Relaxed structures: Fm-3m CaS(100) on Pa-3 RuTe2(100)

5 cells of CaS(100) on 2 of RuTe2(100), with [031] along [011]; the film is strained by +1.0% and +1.0% in the plane and −0.1% along its normal. The learned potential PET-MAD placed the film on the substrate, for up to three pairs of terminations. DFT then relaxed up to 6 Å on each side of the interface, with the rest of the substrate held and the rest of the film rigid, and the same atoms of each slab alone.

The interface (35 Ca, 28 Ru, 35 S and 56 Te atoms), relaxed in r2SCAN+rVV10:
154
Lattice="6.4169 6.4169 0 -6.4169 6.4169 0 0 0 56" pbc="T T F"
Te -0.855 2.361 7.578
Te -2.363 5.566 7.577
Te 4.054 5.566 7.577
Te -0.855 8.778 7.578
Ru -3.142 3.271 8.547
Ru -0.075 6.483 8.547
Ru 6.342 6.483 8.547
Ru -3.142 9.688 8.547
Te 0.813 4.051 9.124
Te -4.026 7.256 9.129
Te 2.391 7.256 9.129
Te 0.813 10.468 9.124
Te -0.832 0.839 10.816
Te -2.379 4.048 10.814
Te 4.038 4.048 10.814
Te -0.833 7.256 10.816
Ru -0.006 3.206 11.602
Ru -3.203 6.415 11.602
Ru 3.214 6.415 11.602
Ru -0.006 9.622 11.602
Te 2.395 2.395 12.416
Te -5.603 5.603 12.416
Te 0.814 5.603 12.416
Te 2.395 8.812 12.416
Te -0.814 2.395 13.997
Te -2.395 5.603 13.997
Te 4.022 5.603 13.997
Te -0.814 8.811 13.997
Ru 0 0 14.811
Ru -3.208 3.208 14.811
Ru 3.208 3.208 14.811
Ru 0 6.417 14.811
Te 0.814 4.022 15.625
Te -4.022 7.231 15.625
Te 2.395 7.231 15.625
Te 0.814 10.439 15.625
Te -0.814 0.814 17.205
Te -2.395 4.022 17.205
Te 4.022 4.022 17.205
Te -0.814 7.231 17.205
Ru 0 3.208 18.019
Ru -3.208 6.417 18.019
Ru 3.208 6.417 18.019
Ru 0 9.625 18.019
Te 2.395 2.395 18.833
Te -5.603 5.603 18.833
Te 0.814 5.603 18.833
Te 2.395 8.812 18.833
Te -0.814 2.395 20.414
Te -2.395 5.603 20.414
Te 4.022 5.603 20.414
Te -0.814 8.811 20.414
Ru 0 0 21.228
Ru -3.208 3.208 21.228
Ru 3.208 3.208 21.228
Ru 0 6.417 21.228
Te 0.814 4.022 22.042
Te -4.022 7.231 22.042
Te 2.395 7.231 22.042
Te 0.814 10.439 22.042
Te -0.817 0.819 23.62
Te -2.391 4.027 23.623
Te 4.031 4.031 23.616
Te -0.819 7.24 23.618
Ru 0.001 3.214 24.442
Ru -3.209 6.423 24.444
Ru 3.207 6.424 24.441
Ru 0.007 9.634 24.442
Te -5.599 5.6 25.24
Te 0.818 5.597 25.222
Te -4.019 8.811 25.227
Te 2.39 8.803 25.239
Te -0.833 2.387 26.874
Te -2.381 5.587 26.872
Te 4.034 5.602 26.877
Te -0.808 8.804 26.877
Ru 3.175 3.176 27.489
Ru -6.378 6.395 27.508
Ru 0.051 6.388 27.486
Ru 3.165 9.602 27.516
Te 0.906 4.106 28.363
Te -4.062 7.316 28.399
Te 2.34 7.309 28.409
Te 0.832 10.528 28.436
S 4.436 6.792 31.416
S 0.472 8.047 31.419
S -3.309 9.415 31.403
Ca 0.523 1.686 31.499
S -0.854 4.23 31.47
S -4.606 5.494 31.53
Ca 1.787 5.522 31.458
Ca -2.1 6.797 31.485
Ca 3.07 9.335 31.508
Ca -0.739 10.652 31.476
S 0.524 1.678 34.275
Ca -0.782 4.237 34.264
Ca -4.618 5.51 34.289
S 1.799 5.518 34.258
S -2.059 6.81 34.28
Ca 4.378 6.791 34.251
Ca 0.505 8.074 34.26
S 3.073 9.342 34.284
Ca -3.328 9.379 34.253
S -0.765 10.643 34.28
Ca 0.515 1.665 37.098
S -0.769 4.232 37.098
S -4.619 5.515 37.098
Ca 1.798 5.515 37.098
Ca -2.052 6.798 37.098
S 4.365 6.798 37.098
S 0.515 8.082 37.098
S -3.335 9.365 37.098
Ca 3.081 9.365 37.098
Ca -0.769 10.649 37.098
S 0.515 1.665 39.937
Ca -0.769 4.232 39.937
Ca -4.619 5.515 39.937
S 1.798 5.515 39.937
S -2.052 6.798 39.937
Ca 4.365 6.798 39.937
Ca 0.515 8.082 39.937
Ca -3.335 9.365 39.937
S 3.081 9.365 39.937
S -0.769 10.649 39.937
Ca 0.515 1.665 42.776
S -0.769 4.232 42.776
S -4.619 5.515 42.776
Ca 1.798 5.515 42.776
Ca -2.052 6.798 42.776
S 4.365 6.798 42.776
S 0.515 8.082 42.776
S -3.335 9.365 42.776
Ca 3.081 9.365 42.776
Ca -0.769 10.649 42.776
S 0.514 1.666 45.59
Ca -0.766 4.232 45.625
Ca -4.616 5.516 45.625
S 1.798 5.516 45.59
S -2.052 6.799 45.59
Ca 4.367 6.799 45.625
Ca 0.517 8.083 45.625
Ca -3.333 9.366 45.625
S 3.081 9.366 45.59
S -0.769 10.649 45.59
Ca 0.517 1.664 48.372
Ca 1.8 5.514 48.372
Ca -2.05 6.797 48.372
Ca 3.084 9.364 48.372
Ca -0.766 10.647 48.372
S -0.766 4.232 48.455
S -4.617 5.515 48.455
S 4.367 6.798 48.455
S 0.517 8.082 48.455
S -3.333 9.365 48.455

The strained slab of Fm-3m CaS(100) alone (35 Ca and 35 S atoms), relaxed in r2SCAN+rVV10:
70
Lattice="6.4169 6.4169 0 -6.4169 6.4169 0 0 0 30.24" pbc="T T F"
S -0.761 4.249 6.601
S -4.611 5.533 6.601
S 4.373 6.816 6.601
S 0.523 8.099 6.601
S -3.327 9.383 6.601
Ca 0.523 1.683 6.695
Ca 1.806 5.533 6.695
Ca -2.044 6.816 6.695
Ca 3.09 9.382 6.695
Ca -0.76 10.666 6.695
Ca -0.761 4.249 9.44
Ca -4.611 5.533 9.44
Ca 4.373 6.816 9.44
Ca 0.523 8.1 9.44
Ca -3.327 9.383 9.44
S 0.523 1.683 9.462
S 1.806 5.533 9.462
S -2.044 6.816 9.462
S 3.089 9.383 9.462
S -0.761 10.667 9.462
Ca 0.523 1.683 12.281
S -0.761 4.25 12.281
S -4.611 5.533 12.281
Ca 1.806 5.533 12.281
Ca -2.044 6.817 12.281
S 4.373 6.817 12.281
S 0.523 8.1 12.281
S -3.328 9.384 12.281
Ca 3.089 9.384 12.281
Ca -0.761 10.667 12.281
S 0.523 1.683 15.121
Ca -0.761 4.25 15.121
Ca -4.611 5.533 15.121
S 1.806 5.533 15.121
S -2.044 6.817 15.121
Ca 4.373 6.817 15.121
Ca 0.523 8.1 15.121
Ca -3.328 9.384 15.121
S 3.089 9.384 15.121
S -0.761 10.667 15.121
Ca 0.523 1.683 17.959
S -0.761 4.25 17.959
S -4.611 5.533 17.959
Ca 1.806 5.533 17.959
Ca -2.044 6.817 17.959
S 4.373 6.817 17.959
S 0.523 8.1 17.959
S -3.328 9.384 17.959
Ca 3.089 9.384 17.959
Ca -0.761 10.667 17.959
S 0.522 1.684 20.773
Ca -0.758 4.251 20.808
Ca -4.609 5.534 20.808
S 1.805 5.534 20.773
S -2.045 6.818 20.773
Ca 4.375 6.817 20.808
Ca 0.525 8.101 20.808
Ca -3.325 9.384 20.808
S 3.089 9.384 20.773
S -0.761 10.668 20.773
Ca 0.525 1.682 23.555
S -0.759 4.25 23.638
S -4.609 5.533 23.638
Ca 1.808 5.532 23.555
Ca -2.042 6.816 23.555
S 4.375 6.817 23.638
S 0.525 8.1 23.638
S -3.325 9.383 23.638
Ca 3.091 9.382 23.555
Ca -0.759 10.666 23.555
